Relaxed crystal structures

TlInTe2 (I4/mcm), relaxed in r2SCAN+rVV10:
{"group": "I4/mcm", "cell": {"a": 8.524, "c": 7.22}, "sites": [["Tl", "4a", 0, 0, 0.25], ["In", "4b", 0, 0.5, 0.25], ["Te", "8h", 0.1803, 0.6803, 0]]}

TlIn3Te5 (R32), relaxed in r2SCAN+rVV10:
{"group": "R32", "cell": {"a": 15.336, "c": 18.941}, "sites": [["Tl", "3a", 0, 0, 0], ["Tl", "9e", 0.2567, 0, 0.5], ["In", "18f", 0.076, 0.7547, 0.0824], ["In", "18f", 0.8123, 0.9271, 0.2666], ["Te", "6c", 0, 0, 0.3382], ["Te", "18f", 0.8926, 0.6963, 0.2711], ["Te", "18f", 0.1283, 0.9477, 0.1263], ["Te", "9d", 0.4182, 0, 0], ["Te", "9e", 0.8254, 0, 0.5]]}

AgIn3Te5 (R3), relaxed in r2SCAN+rVV10:
{"group": "R3", "cell": {"a": 14.996, "c": 18.997}, "sites": [["Ag", "3a", 0, 0, 0.075], ["Ag", "9b", 0.5389, 0.6369, 0.1159], ["In", "9b", 0.089, 0.758, 0.0474], ["In", "9b", 0.7424, 0.0878, 0.891], ["In", "9b", 0.808, 0.915, 0.2293], ["In", "9b", 0.9111, 0.8035, 0.7133], ["Te", "3a", 0, 0, 0.2996], ["Te", "3a", 0, 0, 0.6464], ["Te", "9b", 0.9011, 0.6993, 0.2342], ["Te", "9b", 0.7008, 0.9047, 0.7048], ["Te", "9b", 0.1556, 0.9585, 0.092], ["Te", "9b", 0.9453, 0.1716, 0.8483], ["Te", "9b", 0.4005, -0.0121, -0.022], ["Te", "9b", 0.8562, 0.0255, 0.4726]]}

AuIn3Te5 (R3), relaxed in r2SCAN+rVV10:
{"group": "R3", "cell": {"a": 14.905, "c": 19.09}, "sites": [["Au", "3a", 0, 0, 0.08], ["Au", "9b", 0.5889, 0.6832, 0.1901], ["In", "9b", 0.0941, 0.7635, 0.0455], ["In", "9b", 0.7348, 0.0991, 0.8917], ["In", "9b", 0.8088, 0.9129, 0.2277], ["In", "9b", 0.9016, 0.7959, 0.7195], ["Te", "3a", 0, 0, 0.2995], ["Te", "3a", 0, 0, 0.6591], ["Te", "9b", 0.9071, 0.6973, 0.2315], ["Te", "9b", 0.704, 0.9111, 0.7068], ["Te", "9b", 0.1576, 0.965, 0.0904], ["Te", "9b", 0.9428, 0.1782, 0.8559], ["Te", "9b", 0.3926, 0.974, 0.9881], ["Te", "9b", 0.8748, 0.0462, 0.4736]]}

TlIn3Te3 (Pnnm), relaxed in r2SCAN+rVV10:
{"group": "Pnnm", "cell": {"a": 16.02, "b": 12.872, "c": 4.428}, "sites": [["In", "4g", 0.7177, 0.3454, 0], ["In", "4g", 0.8172, 0.5258, 0], ["In", "4g", 0.9616, 0.6463, 0], ["Tl", "4g", 0.427, 0.3965, 0], ["Te", "4g", 0.8998, 0.859, 0], ["Te", "4g", 0.7722, 0.1366, 0], ["Te", "4g", 0.4266, 0.1451, 0]]}

Cs2AgIn3Te6 (C2/c), relaxed in r2SCAN+rVV10:
{"group": "C2/c", "cell": {"a": 12.593, "b": 12.592, "c": 24.273, "beta": 97.49}, "sites": [["Cs", "8f", 0.6664, 0.9385, 0.4222], ["Cs", "8f", 0.92, 0.1862, 0.4221], ["Ag", "4e", 0, 0.5641, 0.25], ["Ag", "4e", 0, 0.0611, 0.25], ["In", "8f", 0.2477, 0.8123, 0.25], ["In", "8f", 0.0319, 0.8129, 0.378], ["In", "8f", 0.2825, 0.0621, 0.378], ["Te", "8f", 0.1519, 0.677, 0.3196], ["Te", "8f", 0.4021, 0.9269, 0.3194], ["Te", "8f", 0.8825, 0.9484, 0.3194], ["Te", "8f", 0.1333, 0.1975, 0.3195], ["Te", "8f", 0.9378, 0.675, 0.449], ["Te", "8f", 0.1624, 0.95, 0.449]]}

Cs2AgIn3Te6 (C2/c), relaxed in r2SCANh:
{"group": "C2/c", "cell": {"a": 12.713, "b": 12.701, "c": 24.455, "beta": 97.44}, "sites": [["Cs", "8f", 0.6649, 0.9396, 0.4216], ["Cs", "8f", 0.9204, 0.1863, 0.4218], ["Ag", "4e", 0, 0.5646, 0.25], ["Ag", "4e", 0, 0.0615, 0.25], ["In", "8f", 0.2465, 0.8129, 0.25], ["In", "8f", 0.0318, 0.8133, 0.3777], ["In", "8f", 0.2819, 0.0625, 0.3773], ["Te", "8f", 0.1506, 0.6795, 0.3192], ["Te", "8f", 0.399, 0.9282, 0.3184], ["Te", "8f", 0.8836, 0.9467, 0.3191], ["Te", "8f", 0.1354, 0.1973, 0.3185], ["Te", "8f", 0.9363, 0.6756, 0.4471], ["Te", "8f", 0.1624, 0.9501, 0.4474]]}

Cs2AuIn3Te6 (C2/c), relaxed in r2SCAN+rVV10:
{"group": "C2/c", "cell": {"a": 12.56, "b": 12.551, "c": 24.228, "beta": 97.47}, "sites": [["Cs", "8f", 0.6668, 0.938, 0.4219], ["Cs", "8f", 0.9194, 0.1868, 0.4218], ["Au", "4e", 0, 0.5642, 0.25], ["Au", "4e", 0, 0.0611, 0.25], ["In", "8f", 0.2473, 0.8123, 0.25], ["In", "8f", 0.0317, 0.8128, 0.3774], ["In", "8f", 0.2822, 0.0621, 0.3775], ["Te", "8f", 0.1501, 0.6749, 0.3185], ["Te", "8f", 0.4034, 0.928, 0.3185], ["Te", "8f", 0.8838, 0.9504, 0.3184], ["Te", "8f", 0.1315, 0.1965, 0.3187], ["Te", "8f", 0.9354, 0.6773, 0.4489], ["Te", "8f", 0.1646, 0.9476, 0.449]]}

CsAgIn2Te4 (C2/c), relaxed in r2SCAN+rVV10:
{"group": "C2/c", "cell": {"a": 12.683, "b": 12.706, "c": 31.801, "beta": 107.49}, "sites": [["Cs", "8f", 0.6346, 0.9439, 0.4381], ["Cs", "8f", 0.8986, 0.1814, 0.4379], ["Ag", "8f", 0.9204, 0.5629, 0.3083], ["Ag", "8f", 0.9181, 0.0626, 0.3089], ["In", "8f", 0.1606, 0.8157, 0.3009], ["In", "8f", 0.6659, 0.8096, 0.3006], ["In", "8f", 0.9909, 0.813, 0.4045], ["In", "8f", 0.2421, 0.062, 0.405], ["Te", "4e", 0, 0.4432, 0.25], ["Te", "4e", 0, 0.9512, 0.25], ["Te", "8f", 0.2466, 0.6782, 0.2504], ["Te", "8f", 0.0951, 0.6821, 0.3587], ["Te", "8f", 0.3376, 0.9257, 0.3582], ["Te", "8f", 0.8176, 0.9438, 0.3586], ["Te", "8f", 0.0766, 0.1993, 0.3583], ["Te", "8f", 0.9248, 0.6718, 0.4603], ["Te", "8f", 0.1422, 0.9533, 0.4604]]}

AuIn3Te5 (C222), relaxed in r2SCAN+rVV10:
{"group": "C222", "cell": {"a": 31.135, "b": 6.332, "c": 6.241}, "sites": [["Au", "4e", 0.1924, 0, 0], ["In", "2a", 0, 0, 0], ["In", "2c", 0.5, 0, 0.5], ["In", "4e", 0.6055, 0, 0], ["In", "4f", 0.7008, 0, 0.5], ["Te", "8l", 0.0554, 0.2263, 0.2732], ["Te", "8l", 0.1446, 0.2238, 0.7187], ["Te", "4k", 0.25, 0.25, 0.222]]}

AuIn3Te5 (P1), relaxed in r2SCAN+rVV10:
{"group": "P1", "cell": {"a": 7.722, "b": 7.656, "c": 6.234, "alpha": 65.86, "beta": 65.83, "gamma": 80.15}, "sites": [["Au", "1a", 0.934, 0.022, 0.967], ["In", "1a", 0.1745, 0.6021, 0.6158], ["In", "1a", 0.3897, 0.2107, 0.2184], ["In", "1a", 0.5939, 0.8107, 0.7901], ["Te", "1a", 0.2643, 0.9197, 0.1416], ["Te", "1a", 0.0522, 0.3243, 0.5256], ["Te", "1a", 0.5122, 0.4974, 0.715], ["Te", "1a", 0.8683, 0.6761, 1.0062], ["Te", "1a", 0.7043, 0.1399, 0.3506]]}

CsAgIn2Te4 (P3121), relaxed in r2SCAN+rVV10:
{"group": "P3_121", "cell": {"a": 7.486, "c": 17.97}, "sites": [["Cs", "3b", 0.5645, 0, "5/6"], ["Ag", "3a", 0.2564, 0, "1/3"], ["In", "6c", 0.5212, 0.6263, 0.2556], ["Te", "6c", 0.5306, 1.0055, 0.2261], ["Te", "6c", 0.1458, 0.3028, 0.3124]]}

CsAgIn2Te4 (C2/c), relaxed in r2SCAN+rVV10:
{"group": "C2/c", "cell": {"a": 12.682, "b": 12.707, "c": 30.491, "beta": 95.87}, "sites": [["Cs", "8f", 0.5392, 0.8192, 0.438], ["Cs", "8f", 0.8035, 0.0565, 0.4381], ["Ag", "8f", 0.8906, 0.4379, 0.3083], ["Ag", "8f", 0.8881, 0.9374, 0.3089], ["In", "8f", 0.1348, 0.6907, 0.3009], ["In", "8f", 0.6401, 0.6848, 0.3006], ["In", "8f", 0.9129, 0.6872, 0.4045], ["In", "8f", 0.1628, 0.9376, 0.405], ["Te", "4e", 0, 0.3184, 0.25], ["Te", "4e", 0, 0.8262, 0.25], ["Te", "8f", 0.2466, 0.5532, 0.2504], ["Te", "8f", 0.0403, 0.5567, 0.3586], ["Te", "8f", 0.2823, 0.8011, 0.3582], ["Te", "8f", 0.7628, 0.8183, 0.3587], ["Te", "8f", 0.0212, 0.0747, 0.3582], ["Te", "8f", 0.8178, 0.5467, 0.4603], ["Te", "8f", 0.035, 0.8282, 0.4603]]}
